Relaxed structures from a DFT study of atomic Br adsorbed on Al-terminated Al3Ta(110)

They can include metastable forms and reference structures, such as a clean host or a free molecule. Learned potentials proposed many of the starting structures, and made any amorphous part.

A slab (Al66BrTa18), relaxed in rev-vdW-DF2 with the first 48 atoms held:
85
Lattice="10.8783 0 0 -2.7196 12.8247 0 0 0 25" pbc="T T F"
Al 1.36 2.138 6
Al 4.079 2.138 6
Al 6.799 2.138 6
Al 9.518 2.138 6
Al -1.36 6.412 6
Al 1.36 6.412 6
Al 4.079 6.412 6
Al 6.799 6.412 6
Al -1.36 10.687 6
Al 1.36 10.687 6
Al 4.079 10.687 6
Al 6.799 10.687 6
Al 0 0 7.36
Ta 2.72 0 7.36
Al 5.439 0 7.36
Ta 8.159 0 7.36
Ta 0 4.275 7.36
Al 2.72 4.275 7.36
Ta 5.439 4.275 7.36
Al 8.159 4.275 7.36
Al 0 8.55 7.36
Ta 2.72 8.55 7.36
Al 5.439 8.55 7.36
Ta 8.159 8.55 7.36
Al 1.36 2.138 8.72
Al 4.079 2.138 8.72
Al 6.799 2.138 8.72
Al 9.518 2.138 8.72
Al -1.36 6.412 8.72
Al 1.36 6.412 8.72
Al 4.079 6.412 8.72
Al 6.799 6.412 8.72
Al -1.36 10.687 8.72
Al 1.36 10.687 8.72
Al 4.079 10.687 8.72
Al 6.799 10.687 8.72
Ta 0 0 10.079
Al 2.72 0 10.079
Ta 5.439 0 10.079
Al 8.159 0 10.079
Al 0 4.275 10.079
Ta 2.72 4.275 10.079
Al 5.439 4.275 10.079
Ta 8.159 4.275 10.079
Ta 0 8.55 10.079
Al 2.72 8.55 10.079
Ta 5.439 8.55 10.079
Al 8.159 8.55 10.079
Al 1.36 2.139 11.411
Al 4.079 2.14 11.412
Al 6.797 2.134 11.414
Al 9.521 2.133 11.414
Al -1.359 6.41 11.411
Al 1.358 6.411 11.413
Al 4.079 6.414 11.414
Al 6.799 6.414 11.414
Al -1.363 10.686 11.416
Al 1.363 10.686 11.415
Al 4.082 10.684 11.422
Al 6.796 10.685 11.421
Ta 2.722 0.006 12.79
Ta 0.002 4.274 12.789
Ta 5.437 4.283 12.797
Ta 2.717 8.555 12.782
Ta 8.162 8.554 12.782
Ta 5.439 12.808 12.757
Al 2.719 4.281 13.002
Al 8.16 4.272 13.009
Al 0 8.55 12.998
Al 5.44 8.578 12.963
Al 2.725 12.815 13.015
Al 8.154 12.813 13.015
Al 1.352 2.136 14.048
Al 4.087 2.139 14.048
Al -1.362 6.419 14.048
Al 1.359 6.419 14.049
Al 6.814 2.122 14.052
Al 9.507 2.119 14.051
Al 4.08 6.427 14.055
Al 6.803 6.426 14.054
Al -1.351 10.676 14.055
Al 1.352 10.676 14.055
Al 4.067 10.688 14.141
Al 6.813 10.688 14.142
Br 5.442 10.418 16.311

A slab (Al66BrTa18), relaxed in rev-vdW-DF2 with the first 48 atoms held:
85
Lattice="10.8783 0 0 -2.7196 12.8247 0 0 0 25" pbc="T T F"
Al 1.36 2.138 6
Al 4.079 2.138 6
Al 6.799 2.138 6
Al 9.518 2.138 6
Al -1.36 6.412 6
Al 1.36 6.412 6
Al 4.079 6.412 6
Al 6.799 6.412 6
Al -1.36 10.687 6
Al 1.36 10.687 6
Al 4.079 10.687 6
Al 6.799 10.687 6
Al 0 0 7.36
Ta 2.72 0 7.36
Al 5.439 0 7.36
Ta 8.159 0 7.36
Ta 0 4.275 7.36
Al 2.72 4.275 7.36
Ta 5.439 4.275 7.36
Al 8.159 4.275 7.36
Al 0 8.55 7.36
Ta 2.72 8.55 7.36
Al 5.439 8.55 7.36
Ta 8.159 8.55 7.36
Al 1.36 2.138 8.72
Al 4.079 2.138 8.72
Al 6.799 2.138 8.72
Al 9.518 2.138 8.72
Al -1.36 6.412 8.72
Al 1.36 6.412 8.72
Al 4.079 6.412 8.72
Al 6.799 6.412 8.72
Al -1.36 10.687 8.72
Al 1.36 10.687 8.72
Al 4.079 10.687 8.72
Al 6.799 10.687 8.72
Ta 0 0 10.079
Al 2.72 0 10.079
Ta 5.439 0 10.079
Al 8.159 0 10.079
Al 0 4.275 10.079
Ta 2.72 4.275 10.079
Al 5.439 4.275 10.079
Ta 8.159 4.275 10.079
Ta 0 8.55 10.079
Al 2.72 8.55 10.079
Ta 5.439 8.55 10.079
Al 8.159 8.55 10.079
Al 1.363 2.139 11.415
Al 4.079 2.142 11.416
Al 6.801 2.136 11.414
Al 9.52 2.134 11.413
Al -1.36 6.412 11.41
Al 1.362 6.416 11.401
Al 6.797 6.409 11.401
Al -1.361 10.691 11.413
Al 1.358 10.689 11.414
Al 4.08 10.683 11.416
Al 6.796 10.685 11.415
Al 4.079 6.412 11.455
Ta 2.718 0.005 12.793
Ta 0.004 4.277 12.788
Ta 5.452 4.285 12.774
Ta 2.707 8.54 12.774
Ta 8.155 8.547 12.788
Ta 5.441 12.82 12.793
Al 0 0 13
Al 5.439 0 13.009
Al 2.735 4.314 13.011
Al 8.167 4.267 12.99
Al 5.424 8.511 13.012
Al -0.008 8.558 12.99
Al 1.346 6.437 14.033
Al 6.813 6.387 14.033
Al 1.368 2.145 14.052
Al 6.793 2.149 14.054
Al 9.518 2.137 14.053
Al 4.09 2.156 14.057
Al -1.359 6.412 14.051
Al -1.359 10.688 14.053
Al 1.366 10.676 14.054
Al 4.069 10.669 14.057
Al 6.791 10.68 14.052
Al 4.08 6.412 14.263
Br 4.071 6.41 16.629
